Relaxed structures: Cmcm NiB(010) on Ia-3 Dy2O3(110)

9 cells of NiB(010) on 1 of Dy2O3(110), with [001] along [1-1-1]; the film is strained by +3.1% and −1.1% in the plane and −0.3% along its normal. The learned potential PET-MAD placed the film on the substrate, for up to three pairs of terminations. DFT then relaxed up to 6 Å on each side of the interface, with the rest of the substrate held and the rest of the film rigid, and the same atoms of each slab alone.

The interface (54 B, 40 Dy, 54 Ni and 60 O atoms), relaxed in r2SCAN+rVV10:
208
Lattice="9.1537 0 0 -3.0512 8.6302 0 0 0 43.2" pbc="T T F"
O 5.145 0.819 7.378
Dy 1.732 5.115 7.421
O 5.414 7.994 7.389
O 3.921 5.131 7.461
Dy 4.372 2.923 7.623
O -0.434 5.513 7.586
Dy -1.75 7.255 7.64
O 2.042 3.065 7.71
Dy 7.298 1.181 7.8
O 6.482 3.267 7.774
Dy 4.388 6.594 9.004
O -0.758 8.537 9.008
O 2.034 6.392 9.134
O -0.49 2.267 9.293
Dy -1.495 4.277 9.258
Dy 1.499 8.612 9.324
O 6.594 6.322 9.412
Dy 1.683 2.012 9.611
O 4.015 2.174 9.65
O 6.784 0.093 9.659
Dy -1.329 7.393 11.025
O 6.587 3.245 11.073
O 4.064 5.603 11.05
Dy 7.806 1.363 11.236
O -0.474 5.253 11.156
O 2.048 3.466 11.322
Dy 1.725 5.671 11.252
O 0.847 0.788 11.412
O 0.833 7.826 11.395
Dy 4.392 3.39 11.474
O 3.904 8.624 12.787
Dy 7.432 4.454 12.866
O -2.324 6.708 12.876
O 3.779 1.839 13.018
Dy 1.526 2.158 13.107
Dy 4.577 6.473 13.107
O -0.727 2.476 13.195
O 2.324 6.237 13.338
Dy 1.722 8.491 13.348
O 5.25 4.321 13.427
Dy 7.825 0.94 14.734
O 2.199 3.51 14.81
O -0.852 5.114 14.821
O 0.997 0.856 14.899
Dy 4.38 2.958 14.975
Dy -1.722 7.273 14.975
O 5.628 1.086 15.14
O 5.106 7.374 15.13
O 0.475 7.698 15.052
Dy 1.329 5.533 15.216
O 5.375 4.233 16.524
O 8.157 2.112 16.613
Dy 1.329 2.297 16.603
Dy 4.577 0 16.844
Dy -1.526 4.315 16.844
O 2.577 6.612 16.755
O 3.526 2.018 16.932
Dy 4.774 6.334 17.085
O -2.054 6.518 17.075
O 0.727 4.397 17.163
Dy 4.774 3.097 18.471
O 0.475 7.545 18.547
O 5.628 0.932 18.636
O 0.997 1.256 18.558
Dy 7.825 1.357 18.712
Dy 1.722 5.672 18.712
O 5.106 7.774 18.789
O 6.955 3.516 18.867
O 3.904 5.12 18.877
Dy -1.722 7.691 18.953
O 0.822 4.304 20.236
Dy 4.365 0.144 20.343
O 3.779 2.389 20.347
O 6.821 6.151 20.51
Dy 1.522 2.145 20.562
Dy 4.574 6.483 20.571
O 2.33 6.805 20.634
O 8.413 1.899 20.831
Dy -1.33 4.16 20.802
O -0.883 8.605 20.897
Dy 1.743 5.275 22.178
O 5.241 0.839 22.31
O 4.05 5.18 22.33
O 5.224 7.794 22.376
Dy 4.391 3 22.46
O 2.078 3.077 22.537
Dy -1.752 7.243 22.508
O 6.615 3.379 22.572
O -0.479 5.391 22.618
Dy 7.444 1.218 22.781
O 2.335 0 23.803
O 2.08 6.548 23.874
Dy 4.31 6.63 24.061
O -0.393 2.34 24.16
Dy -1.418 4.293 24.21
Dy 1.485 8.588 24.214
Dy 1.738 1.94 24.35
O 3.947 2.329 24.535
O 6.409 6.018 24.457
O 6.736 0.078 24.624
Ni 3.676 2.737 26.444
Ni 6.275 5.718 26.488
Ni 3.467 8.586 26.541
Ni 0.13 2.809 26.695
Ni 0.235 5.662 26.728
Ni 6.329 2.807 26.777
Ni 3.202 5.644 26.751
Ni 0.153 8.524 26.802
Ni -2.837 8.574 26.774
B 1.727 1.381 27.129
B 1.723 4.178 27.09
B -1.33 4.262 27.1
B 4.798 4.279 27.082
B 1.709 7.138 27.135
B 4.771 7.07 27.124
B 4.823 1.256 27.162
B 7.848 1.37 27.208
B -1.318 7.101 27.165
B 3.243 4.12 28.038
B 6.312 1.305 28.135
B 3.246 1.416 28.096
B 0.204 4.221 28.136
B 6.31 4.308 28.09
B 3.236 7.139 28.092
B 6.305 7.065 28.097
B 0.224 1.38 28.16
B 0.201 7.08 28.176
Ni 1.729 2.794 28.73
Ni 4.736 2.79 28.715
Ni -1.343 5.656 28.733
Ni 1.702 5.654 28.747
Ni 4.792 5.656 28.706
Ni 4.743 8.521 28.739
Ni 7.839 2.813 28.757
Ni -1.333 8.54 28.779
Ni 1.733 8.527 28.753
Ni 0.185 1.351 30.224
Ni 3.25 1.356 30.222
Ni 6.297 1.354 30.214
Ni 0.197 4.223 30.231
Ni 3.252 4.222 30.205
Ni 6.28 4.227 30.208
Ni 0.187 7.095 30.236
Ni 3.246 7.087 30.214
Ni 6.287 7.089 30.213
B 1.722 2.784 30.799
B 4.771 2.787 30.783
B 7.817 2.788 30.797
B -1.339 5.658 30.797
B 1.723 5.657 30.79
B 4.768 5.657 30.784
B -1.335 8.539 30.799
B 1.724 8.537 30.8
B 4.767 8.533 30.791
B 0.192 2.785 31.78
B 3.244 2.785 31.78
B 6.295 2.785 31.78
B 0.192 5.662 31.78
B 3.244 5.662 31.78
B 6.295 5.662 31.78
B -2.859 8.538 31.78
B 0.192 8.538 31.78
B 3.244 8.538 31.78
Ni 1.719 1.344 32.342
Ni 4.77 1.344 32.342
Ni 7.821 1.344 32.342
Ni -1.333 4.221 32.342
Ni 1.719 4.221 32.342
Ni 4.77 4.221 32.342
Ni -1.333 7.098 32.342
Ni 1.719 7.098 32.342
Ni 4.77 7.098 32.342
Ni 0.193 2.783 33.825
Ni 3.245 2.783 33.825
Ni 6.296 2.783 33.825
Ni 0.193 5.66 33.825
Ni 3.245 5.66 33.825
Ni 6.296 5.66 33.825
Ni -2.858 8.537 33.825
Ni 0.193 8.537 33.825
Ni 3.245 8.537 33.825
B 1.719 1.347 34.435
B 4.77 1.347 34.435
B 7.822 1.347 34.435
B -1.332 4.224 34.435
B 1.719 4.224 34.435
B 4.77 4.224 34.435
B -1.332 7.101 34.435
B 1.719 7.101 34.435
B 4.77 7.101 34.435
B 0.193 1.346 35.445
B 3.245 1.346 35.445
B 6.296 1.346 35.445
B 0.193 4.223 35.445
B 3.245 4.223 35.445
B 6.296 4.223 35.445
B 0.193 7.1 35.445
B 3.245 7.1 35.445
B 6.296 7.1 35.445
Ni 1.719 2.787 35.855
Ni 4.771 2.787 35.855
Ni 7.822 2.787 35.855
Ni -1.332 5.664 35.855
Ni 1.719 5.664 35.855
Ni 4.771 5.664 35.855
Ni -1.332 8.541 35.855
Ni 1.719 8.541 35.855
Ni 4.771 8.541 35.855

The strained slab of Cmcm NiB(010) alone (54 B and 54 Ni atoms), relaxed in r2SCAN+rVV10:
108
Lattice="9.1537 0 0 -3.0512 8.6302 0 0 0 22.4" pbc="T T F"
Ni 0.169 2.771 6.643
Ni 3.22 2.771 6.643
Ni 6.271 2.771 6.643
Ni 0.169 5.648 6.643
Ni 3.22 5.648 6.643
Ni 6.271 5.648 6.643
Ni -2.882 8.525 6.643
Ni 0.169 8.525 6.643
Ni 3.22 8.525 6.643
B 1.694 1.333 7.019
B 4.746 1.333 7.019
B 7.797 1.333 7.019
B -1.357 4.21 7.019
B 1.694 4.21 7.019
B 4.746 4.21 7.019
B -1.357 7.086 7.019
B 1.695 7.086 7.019
B 4.746 7.086 7.019
B 0.169 1.333 8.036
B 3.22 1.333 8.036
B 6.271 1.333 8.036
B 0.169 4.21 8.036
B 3.22 4.21 8.036
B 6.271 4.21 8.036
B 0.169 7.086 8.036
B 3.22 7.086 8.036
B 6.271 7.086 8.036
Ni 1.694 2.771 8.656
Ni 4.746 2.771 8.656
Ni 7.797 2.771 8.656
Ni -1.357 5.648 8.656
Ni 1.694 5.648 8.656
Ni 4.746 5.648 8.656
Ni -1.357 8.525 8.655
Ni 1.695 8.525 8.655
Ni 4.746 8.525 8.655
Ni 0.169 1.333 10.13
Ni 3.22 1.333 10.13
Ni 6.271 1.333 10.13
Ni 0.169 4.21 10.13
Ni 3.22 4.21 10.13
Ni 6.271 4.21 10.13
Ni 0.169 7.087 10.13
Ni 3.22 7.087 10.13
Ni 6.271 7.087 10.13
B 1.694 2.77 10.704
B 4.746 2.77 10.704
B 7.797 2.77 10.704
B -1.357 5.647 10.704
B 1.695 5.647 10.704
B 4.746 5.647 10.704
B -1.357 8.524 10.704
B 1.695 8.524 10.704
B 4.746 8.524 10.704
B 0.169 2.771 11.693
B 3.22 2.771 11.693
B 6.271 2.771 11.693
B 0.169 5.648 11.693
B 3.22 5.648 11.693
B 6.271 5.648 11.693
B -2.882 8.525 11.693
B 0.169 8.525 11.693
B 3.22 8.525 11.693
Ni 1.695 1.331 12.255
Ni 4.746 1.331 12.255
Ni 7.798 1.331 12.255
Ni -1.356 4.208 12.255
Ni 1.695 4.208 12.255
Ni 4.746 4.208 12.255
Ni -1.356 7.084 12.255
Ni 1.695 7.084 12.255
Ni 4.746 7.084 12.255
Ni 0.17 2.77 13.738
Ni 3.221 2.77 13.738
Ni 6.272 2.77 13.738
Ni 0.17 5.646 13.738
Ni 3.221 5.646 13.738
Ni 6.272 5.646 13.738
Ni -2.881 8.523 13.738
Ni 0.17 8.523 13.738
Ni 3.221 8.523 13.738
B 1.696 1.334 14.348
B 4.747 1.334 14.348
B 7.798 1.334 14.348
B -1.356 4.211 14.348
B 1.696 4.211 14.348
B 4.747 4.211 14.348
B -1.356 7.088 14.348
B 1.696 7.088 14.348
B 4.747 7.088 14.348
B 0.17 1.333 15.357
B 3.221 1.333 15.357
B 6.272 1.333 15.357
B 0.17 4.21 15.357
B 3.221 4.21 15.357
B 6.272 4.21 15.357
B 0.17 7.086 15.357
B 3.221 7.086 15.357
B 6.272 7.086 15.357
Ni 1.696 2.774 15.768
Ni 4.747 2.774 15.768
Ni 7.798 2.774 15.768
Ni -1.355 5.651 15.768
Ni 1.696 5.651 15.768
Ni 4.747 5.651 15.768
Ni -1.355 8.527 15.768
Ni 1.696 8.527 15.768
Ni 4.747 8.527 15.768

The interface (54 B, 40 Dy, 54 Ni and 60 O atoms), relaxed in r2SCAN+rVV10:
208
Lattice="9.1537 0 0 -3.0512 8.6302 0 0 0 43.2" pbc="T T F"
O 3.824 2.335 7.418
O 0.855 4.252 7.357
Dy 4.31 0.214 7.543
O 6.643 5.915 7.575
O 2.444 6.97 7.615
Dy 1.538 2.22 7.723
Dy 4.603 6.518 7.753
O -0.663 1.954 7.926
Dy -1.241 4.162 7.901
O 2.265 0.017 7.966
Dy 1.72 5.336 9.068
O 4.033 5.219 9.345
O 5.244 7.819 9.306
O 5.243 0.812 9.367
Dy -1.712 7.254 9.382
Dy 4.401 2.991 9.458
O 2.08 3.1 9.643
O 6.592 3.377 9.603
O -0.466 5.39 9.603
Dy 7.465 1.255 9.708
O -0.734 8.53 11.018
O 2.052 6.427 11.094
Dy 4.372 6.618 11.138
O -0.462 2.306 11.283
Dy 4.572 0 11.37
Dy -1.512 4.323 11.357
O 6.577 6.33 11.421
Dy 1.731 2.022 11.586
O 4.048 2.21 11.586
O 6.841 0.073 11.681
Dy -1.329 7.412 12.983
O 6.577 3.229 13.058
O -0.475 5.248 13.147
O 4.048 5.572 13.069
Dy 7.825 1.357 13.223
Dy 1.722 5.672 13.223
O 2.054 3.459 13.3
O 0.852 0.805 13.389
O 0.852 7.831 13.378
Dy 4.38 3.375 13.464
O 3.904 8.624 14.772
Dy 7.432 4.454 14.851
O -2.324 6.708 14.861
O 3.779 1.839 15.004
Dy 1.526 2.158 15.092
Dy 4.577 6.473 15.092
O -0.727 2.476 15.18
O 2.324 6.237 15.323
Dy 1.722 8.491 15.333
O 5.25 4.321 15.412
Dy 7.825 0.94 16.72
O 2.199 3.51 16.795
O -0.852 5.114 16.806
O 0.997 0.856 16.884
Dy 4.38 2.958 16.96
Dy -1.722 7.273 16.96
O 0.475 7.698 17.037
O 5.628 1.086 17.125
O 5.106 7.374 17.115
Dy 1.329 5.533 17.201
O 5.375 4.233 18.509
O 8.157 2.112 18.598
Dy 1.329 2.297 18.588
O 2.577 6.612 18.741
Dy 4.577 0 18.829
Dy -1.526 4.315 18.829
O 3.526 2.018 18.917
O 0.727 4.397 19.149
Dy 4.774 6.334 19.07
O -2.054 6.518 19.06
O 0.977 1.21 20.501
Dy 4.787 3.098 20.462
O 0.462 7.531 20.533
O 5.616 0.92 20.632
Dy 7.808 1.329 20.663
Dy 1.746 5.672 20.692
O 6.975 3.532 20.837
O 5.087 7.739 20.811
O 3.916 5.11 20.885
Dy -1.757 7.673 20.921
O 0.869 4.323 22.245
Dy 4.347 0.097 22.32
O 3.704 2.338 22.257
Dy 1.472 2.149 22.522
O 6.815 6.172 22.516
O 2.331 6.781 22.649
O 8.419 1.901 22.716
Dy 4.549 6.411 22.698
Dy -1.351 4.19 22.814
O 2.174 0.006 22.885
O 6.416 3.228 24.087
Dy 1.682 5.213 24.148
O 5.141 0.76 24.31
Dy 4.303 2.874 24.307
Dy -1.745 7.325 24.33
O 5.278 7.856 24.283
Dy 7.25 1.147 24.408
O 3.898 5.037 24.385
O 1.853 3.002 24.517
O -0.432 5.607 24.6
Ni 1.591 3.037 26.444
Ni 4.884 1.029 26.506
Ni 3.758 4.659 26.472
Ni 0.075 6.06 26.579
Ni 5.54 8.082 26.639
Ni 2.114 0.404 26.773
Ni 6.383 5.056 26.784
Ni 2.724 7.111 26.775
Ni 7.42 2.367 26.865
B 3.425 2.434 27.021
B 0.248 1.387 27.076
B 5.312 3.145 27.071
B 1.899 5.165 27.087
B -1.817 7.107 27.142
B 0.845 7.987 27.11
B 6.719 0.394 27.167
B 4.681 6.226 27.203
B -0.905 4.202 27.304
B -0.132 2.822 27.972
B 3.529 0.885 28.102
B 2.539 3.751 28.084
B -1.333 5.68 28.102
B 1.338 6.583 28.133
B 4.165 7.626 28.14
B -2.331 8.566 28.145
B 6.046 1.786 28.159
B 5.03 4.661 28.163
Ni 1.596 1.886 28.717
Ni 0.579 4.689 28.674
Ni 3.247 5.657 28.745
Ni -0.471 7.564 28.738
Ni 8.045 0.876 28.753
Ni 4.281 2.786 28.839
Ni 6.856 3.727 28.805
Ni 5.987 6.657 28.767
Ni 2.231 8.532 28.766
Ni 3.426 0.851 30.225
Ni -0.294 2.817 30.206
Ni 2.408 3.762 30.225
Ni -1.314 5.656 30.22
Ni 1.378 6.605 30.221
Ni 4.112 7.581 30.234
Ni -2.323 8.57 30.229
Ni 6.143 1.796 30.252
Ni 5.093 4.739 30.253
B 8.019 0.878 30.795
B 1.57 1.837 30.777
B 4.272 2.782 30.849
B 6.98 3.742 30.803
B 0.546 4.702 30.787
B 3.246 5.672 30.806
B 5.977 6.631 30.811
B -0.474 7.576 30.8
B 2.238 8.531 30.811
B 2.072 0.391 31.793
B 4.784 1.35 31.793
B 7.497 2.309 31.793
B 1.055 3.268 31.793
B 3.767 4.227 31.793
B 6.479 5.186 31.793
B 0.038 6.144 31.793
B 2.75 7.103 31.793
B 5.462 8.062 31.793
Ni 6.647 0.391 32.354
Ni 0.205 1.35 32.354
Ni 2.917 2.309 32.354
Ni 5.63 3.268 32.354
Ni -0.812 4.226 32.354
Ni 1.901 5.185 32.354
Ni 4.613 6.144 32.354
Ni -1.829 7.103 32.354
Ni 0.883 8.062 32.354
Ni 2.07 0.391 33.838
Ni 4.783 1.35 33.838
Ni 7.495 2.309 33.838
Ni 1.053 3.268 33.838
Ni 3.765 4.227 33.838
Ni 6.478 5.186 33.838
Ni 0.036 6.145 33.838
Ni 2.748 7.104 33.838
Ni 5.461 8.063 33.838
B 6.65 0.392 34.447
B 0.208 1.351 34.447
B 2.92 2.31 34.447
B 5.633 3.269 34.447
B -0.809 4.228 34.447
B 1.903 5.187 34.447
B 4.616 6.146 34.447
B -1.826 7.105 34.447
B 0.886 8.064 34.447
B 3.428 0.871 35.457
B 6.14 1.83 35.457
B -0.301 2.789 35.457
B 2.411 3.748 35.457
B 5.123 4.707 35.457
B -1.319 5.666 35.457
B 1.394 6.625 35.457
B 4.106 7.584 35.457
B -2.336 8.543 35.457
Ni 8.007 0.873 35.867
Ni 1.565 1.831 35.867
Ni 4.278 2.79 35.867
Ni 6.99 3.749 35.867
Ni 0.548 4.708 35.867
Ni 3.261 5.667 35.867
Ni 5.973 6.626 35.867
Ni -0.469 7.585 35.867
Ni 2.244 8.544 35.867
